Relaxed structures: Fm-3m MgO(100) on F-43m HoNiSb(100)

9 cells of MgO(100) on 4 of HoNiSb(100), with [01-1] along [01-1]; the film is strained by −0.1% and −0.1% in the plane and +0.3% along its normal. The learned potential PET-MAD placed the film on the substrate, for up to three pairs of terminations. DFT then relaxed up to 6 Å on each side of the interface, with the rest of the substrate held and the rest of the film rigid, and the same atoms of each slab alone.

The interface (32 Ho, 81 Mg, 32 Ni, 81 O and 32 Sb atoms), relaxed in r2SCAN+rVV10:
258
Lattice="0 8.8712 0 -8.8712 0 0 0 0 57.6" pbc="T T F"
Ni -4.434 2.221 7.16
Ni -8.87 6.656 7.16
Sb -4.439 0.013 8.324
Sb -4.438 4.427 8.322
Sb -0.003 4.449 8.324
Sb -0.002 8.863 8.322
Ho -6.74 2.222 8.358
Ho -2.135 2.221 8.358
Ho -6.571 6.657 8.358
Ho -2.304 6.657 8.358
Ni -6.653 0.003 9.938
Ni -2.218 0.002 9.939
Ni -6.654 4.438 9.939
Ni -2.217 4.439 9.938
Ho -4.437 0.007 11.505
Sb -6.664 2.219 11.504
Sb -2.212 2.218 11.504
Ho -4.436 4.43 11.505
Ho -0.002 4.443 11.505
Sb -6.648 6.654 11.504
Sb -2.228 6.654 11.504
Ho -0.001 8.865 11.505
Ni -4.436 2.218 13.084
Ni 0 2.218 13.084
Ni -4.436 6.653 13.084
Ni 0 6.653 13.084
Sb -4.436 0 14.652
Sb 0 0 14.652
Ho -6.653 2.218 14.652
Ho -2.218 2.218 14.652
Sb -4.436 4.436 14.652
Sb 0 4.436 14.652
Ho -6.653 6.653 14.652
Ho -2.218 6.653 14.652
Ni -6.653 0 16.22
Ni -2.218 0 16.22
Ni -6.653 4.436 16.22
Ni -2.218 4.436 16.22
Ho -4.436 0 17.789
Ho 0 0 17.789
Sb -6.653 2.218 17.789
Sb -2.218 2.218 17.789
Ho -4.436 4.436 17.789
Ho 0 4.436 17.789
Sb -6.653 6.653 17.789
Sb -2.218 6.653 17.789
Ni -4.436 2.218 19.357
Ni 0 2.218 19.357
Ni -4.436 6.653 19.357
Ni 0 6.653 19.357
Sb -4.436 0 20.925
Sb 0 0 20.925
Ho -6.653 2.218 20.925
Ho -2.218 2.218 20.925
Sb -4.436 4.436 20.925
Sb 0 4.436 20.925
Ho -6.653 6.653 20.925
Ho -2.218 6.653 20.925
Ni -6.653 0 22.493
Ni -2.218 0 22.493
Ni -6.653 4.436 22.493
Ni -2.218 4.436 22.493
Ho -4.436 0 24.061
Ho 0 0 24.061
Sb -6.653 2.218 24.061
Sb -2.218 2.218 24.061
Ho -4.436 4.436 24.061
Ho 0 4.436 24.061
Sb -6.653 6.653 24.061
Sb -2.218 6.653 24.061
Ni -4.436 2.218 25.63
Ni 0 2.218 25.63
Ni -4.436 6.653 25.63
Ni 0 6.653 25.63
Sb -4.442 0.008 27.168
Ho -6.663 2.237 27.225
Ho -2.211 2.232 27.153
Ho -6.644 6.633 27.225
Ho -2.226 6.638 27.154
Sb -8.867 8.863 27.168
Sb -8.866 4.443 27.258
Sb -4.442 4.427 27.259
Ni -6.655 -0.001 28.725
Ni -2.22 -0.001 28.651
Ni -2.219 4.435 28.759
Ni -6.655 4.434 28.873
Ho -4.448 0.149 30.248
Sb -2.252 2.221 30.225
Sb -2.189 6.648 30.227
Ho -8.863 8.72 30.247
Sb -6.748 2.224 30.434
Sb -6.564 6.645 30.433
Ho -4.383 4.418 30.5
Ho -0.056 4.45 30.495
Ni -0.233 1.881 31.656
Ni -4.211 6.986 31.657
O -3.753 4.408 33.347
Mg -2.256 2.935 33.435
O -0.699 4.456 33.355
Mg -2.196 5.929 33.437
O -3.711 1.426 33.599
O -0.71 1.484 33.557
Mg -5.208 2.89 33.579
Mg -8.116 5.974 33.582
O -3.741 7.381 33.559
O -0.74 7.438 33.601
Mg -2.226 8.868 33.574
Mg -8.089 0.005 33.684
Mg -8.037 2.975 33.653
O -6.662 4.433 33.654
Mg -5.287 5.89 33.651
Mg -5.234 8.859 33.684
O -6.641 1.455 33.755
O -6.682 7.41 33.754
O -2.218 2.972 35.632
O -2.236 5.892 35.633
Mg -3.697 1.474 35.689
Mg -0.751 1.487 35.708
O -8.16 2.97 35.721
O -5.159 2.964 35.717
Mg -6.662 4.432 35.725
Mg -3.698 4.424 35.678
Mg -0.755 4.441 35.677
O -8.165 5.901 35.718
O -5.164 5.894 35.721
Mg -3.702 7.377 35.707
Mg -0.756 7.39 35.69
O -2.226 8.868 35.692
O -8.162 0.011 35.762
Mg -6.651 1.475 35.76
Mg -6.673 7.39 35.76
O -5.162 8.853 35.762
O -6.66 1.481 37.828
O -3.693 1.481 37.813
O -0.758 1.484 37.815
Mg -8.148 2.96 37.819
Mg -5.173 2.957 37.815
Mg -2.227 2.958 37.81
O -6.662 4.432 37.819
O -3.694 4.431 37.809
O -0.759 4.433 37.809
Mg -8.151 5.907 37.815
Mg -5.176 5.904 37.819
Mg -2.226 5.906 37.81
O -6.664 7.383 37.828
O -3.695 7.38 37.815
O -0.759 7.384 37.813
Mg -8.151 8.869 37.823
Mg -5.173 8.866 37.823
Mg -2.226 8.868 37.81
Mg -6.662 1.475 39.92
Mg -3.705 1.475 39.92
Mg -0.748 1.475 39.92
O -8.141 2.954 39.92
O -5.184 2.954 39.92
O -2.226 2.954 39.92
Mg -6.662 4.432 39.92
Mg -3.705 4.432 39.92
Mg -0.748 4.432 39.92
O -8.141 5.911 39.92
O -5.184 5.911 39.92
O -2.226 5.911 39.92
Mg -6.662 7.389 39.92
Mg -3.705 7.389 39.92
Mg -0.748 7.389 39.92
O -8.141 8.868 39.92
O -5.184 8.868 39.92
O -2.226 8.868 39.92
O -6.662 1.475 42.018
O -3.705 1.475 42.018
O -0.748 1.475 42.018
Mg -8.141 2.954 42.018
Mg -5.184 2.954 42.018
Mg -2.226 2.954 42.018
O -6.662 4.432 42.018
O -3.705 4.432 42.018
O -0.748 4.432 42.018
Mg -8.141 5.911 42.018
Mg -5.184 5.911 42.018
Mg -2.226 5.911 42.018
O -6.662 7.389 42.018
O -3.705 7.389 42.018
O -0.748 7.389 42.018
Mg -8.141 8.868 42.018
Mg -5.184 8.868 42.018
Mg -2.226 8.868 42.018
Mg -6.662 1.475 44.116
Mg -3.705 1.475 44.116
Mg -0.748 1.475 44.116
O -8.141 2.954 44.116
O -5.184 2.954 44.116
O -2.226 2.954 44.116
Mg -6.662 4.432 44.116
Mg -3.705 4.432 44.116
Mg -0.748 4.432 44.116
O -8.141 5.911 44.116
O -5.184 5.911 44.116
O -2.226 5.911 44.116
Mg -6.662 7.389 44.116
Mg -3.705 7.389 44.116
Mg -0.748 7.389 44.116
O -8.141 8.868 44.116
O -5.184 8.868 44.116
O -2.226 8.868 44.116
O -6.664 1.475 46.199
O -3.707 1.475 46.199
O -0.75 1.475 46.199
Mg -8.143 2.953 46.217
Mg -5.186 2.953 46.217
Mg -2.228 2.953 46.217
O -6.664 4.432 46.199
O -3.707 4.432 46.199
O -0.75 4.432 46.199
Mg -8.143 5.91 46.217
Mg -5.186 5.91 46.217
Mg -2.228 5.91 46.217
O -6.664 7.389 46.199
O -3.707 7.389 46.199
O -0.75 7.389 46.199
Mg -8.143 8.867 46.217
Mg -5.186 8.867 46.217
Mg -2.228 8.867 46.217
Mg -6.665 1.475 48.312
Mg -3.707 1.475 48.312
Mg -0.75 1.475 48.312
O -8.143 2.953 48.293
O -5.186 2.953 48.293
O -2.229 2.953 48.293
Mg -6.665 4.432 48.312
Mg -3.707 4.432 48.312
Mg -0.75 4.432 48.312
O -8.143 5.91 48.293
O -5.186 5.91 48.293
O -2.229 5.91 48.293
Mg -6.665 7.389 48.312
Mg -3.707 7.389 48.312
Mg -0.75 7.389 48.312
O -8.143 8.867 48.293
O -5.186 8.867 48.293
O -2.229 8.867 48.293
O -6.664 1.475 50.417
O -3.707 1.475 50.417
O -0.75 1.475 50.417
Mg -8.143 2.953 50.401
Mg -5.186 2.953 50.401
Mg -2.229 2.953 50.401
O -6.664 4.432 50.417
O -3.707 4.432 50.417
O -0.75 4.432 50.417
Mg -8.143 5.91 50.401
Mg -5.186 5.91 50.401
Mg -2.229 5.91 50.401
O -6.664 7.389 50.417
O -3.707 7.389 50.417
O -0.75 7.389 50.417
Mg -8.143 8.867 50.401
Mg -5.186 8.867 50.401
Mg -2.229 8.867 50.401

The strained slab of Fm-3m MgO(100) alone (81 Mg and 81 O atoms), relaxed in r2SCAN+rVV10:
162
Lattice="0 8.8712 0 -8.8712 0 0 0 0 30.24" pbc="T T F"
O -6.662 1.474 6.693
O -3.705 1.474 6.693
O -0.748 1.474 6.693
Mg -8.141 2.953 6.734
Mg -5.184 2.953 6.734
Mg -2.226 2.953 6.734
O -6.662 4.431 6.693
O -3.705 4.431 6.693
O -0.748 4.431 6.693
Mg -8.141 5.91 6.734
Mg -5.184 5.91 6.734
Mg -2.226 5.91 6.734
O -6.662 7.388 6.693
O -3.705 7.388 6.693
O -0.748 7.388 6.693
Mg -8.141 8.867 6.734
Mg -5.184 8.867 6.734
Mg -2.226 8.867 6.734
Mg -6.662 1.474 8.815
Mg -3.705 1.474 8.815
Mg -0.748 1.474 8.815
O -8.14 2.953 8.821
O -5.184 2.953 8.821
O -2.226 2.953 8.821
Mg -6.662 4.431 8.815
Mg -3.705 4.431 8.815
Mg -0.748 4.431 8.815
O -8.14 5.91 8.821
O -5.184 5.91 8.821
O -2.226 5.91 8.821
Mg -6.662 7.388 8.815
Mg -3.705 7.388 8.815
Mg -0.748 7.388 8.815
O -8.14 8.867 8.821
O -5.184 8.867 8.821
O -2.226 8.867 8.821
O -6.662 1.474 10.92
O -3.705 1.474 10.92
O -0.748 1.474 10.92
Mg -8.14 2.953 10.921
Mg -5.183 2.953 10.921
Mg -2.226 2.953 10.921
O -6.662 4.431 10.92
O -3.705 4.431 10.92
O -0.748 4.431 10.92
Mg -8.14 5.91 10.921
Mg -5.183 5.91 10.921
Mg -2.226 5.91 10.921
O -6.662 7.388 10.92
O -3.705 7.388 10.92
O -0.748 7.388 10.92
Mg -8.14 8.867 10.921
Mg -5.183 8.867 10.921
Mg -2.226 8.867 10.921
Mg -6.662 1.474 13.022
Mg -3.705 1.474 13.022
Mg -0.748 1.474 13.022
O -8.14 2.953 13.022
O -5.183 2.953 13.022
O -2.226 2.953 13.022
Mg -6.662 4.431 13.022
Mg -3.705 4.431 13.022
Mg -0.748 4.431 13.022
O -8.14 5.91 13.022
O -5.183 5.91 13.022
O -2.226 5.91 13.022
Mg -6.662 7.388 13.022
Mg -3.705 7.388 13.022
Mg -0.748 7.388 13.022
O -8.14 8.867 13.022
O -5.183 8.867 13.022
O -2.226 8.867 13.022
O -6.662 1.474 15.12
O -3.705 1.474 15.12
O -0.748 1.474 15.12
Mg -8.14 2.953 15.12
Mg -5.183 2.953 15.12
Mg -2.226 2.953 15.12
O -6.662 4.431 15.12
O -3.705 4.431 15.12
O -0.748 4.431 15.12
Mg -8.14 5.91 15.12
Mg -5.183 5.91 15.12
Mg -2.226 5.91 15.12
O -6.662 7.388 15.12
O -3.705 7.388 15.12
O -0.748 7.388 15.12
Mg -8.14 8.867 15.12
Mg -5.183 8.867 15.12
Mg -2.226 8.867 15.12
Mg -6.662 1.474 17.218
Mg -3.705 1.474 17.218
Mg -0.748 1.474 17.218
O -8.14 2.953 17.218
O -5.183 2.953 17.218
O -2.226 2.953 17.218
Mg -6.662 4.431 17.218
Mg -3.705 4.431 17.218
Mg -0.748 4.431 17.218
O -8.14 5.91 17.218
O -5.183 5.91 17.218
O -2.226 5.91 17.218
Mg -6.662 7.388 17.218
Mg -3.705 7.388 17.218
Mg -0.748 7.388 17.218
O -8.14 8.867 17.218
O -5.183 8.867 17.218
O -2.226 8.867 17.218
O -6.663 1.474 19.302
O -3.706 1.474 19.302
O -0.749 1.474 19.302
Mg -8.142 2.952 19.319
Mg -5.185 2.952 19.319
Mg -2.228 2.952 19.319
O -6.663 4.431 19.302
O -3.706 4.431 19.302
O -0.749 4.431 19.302
Mg -8.142 5.909 19.319
Mg -5.185 5.909 19.319
Mg -2.228 5.909 19.319
O -6.663 7.388 19.302
O -3.706 7.388 19.302
O -0.749 7.388 19.302
Mg -8.142 8.866 19.319
Mg -5.185 8.866 19.319
Mg -2.228 8.866 19.319
Mg -6.664 1.474 21.414
Mg -3.707 1.474 21.414
Mg -0.75 1.474 21.414
O -8.143 2.952 21.396
O -5.186 2.952 21.396
O -2.229 2.952 21.396
Mg -6.664 4.431 21.414
Mg -3.707 4.431 21.414
Mg -0.75 4.431 21.414
O -8.143 5.909 21.396
O -5.186 5.909 21.396
O -2.229 5.909 21.396
Mg -6.664 7.388 21.414
Mg -3.707 7.388 21.414
Mg -0.75 7.388 21.414
O -8.143 8.866 21.396
O -5.186 8.866 21.396
O -2.229 8.866 21.396
O -6.664 1.474 23.519
O -3.707 1.474 23.519
O -0.75 1.474 23.519
Mg -8.143 2.952 23.503
Mg -5.186 2.952 23.503
Mg -2.229 2.952 23.503
O -6.664 4.431 23.519
O -3.707 4.431 23.519
O -0.75 4.431 23.519
Mg -8.143 5.909 23.503
Mg -5.186 5.909 23.503
Mg -2.229 5.909 23.503
O -6.664 7.388 23.519
O -3.707 7.388 23.519
O -0.75 7.388 23.519
Mg -8.143 8.867 23.503
Mg -5.186 8.867 23.503
Mg -2.229 8.867 23.503
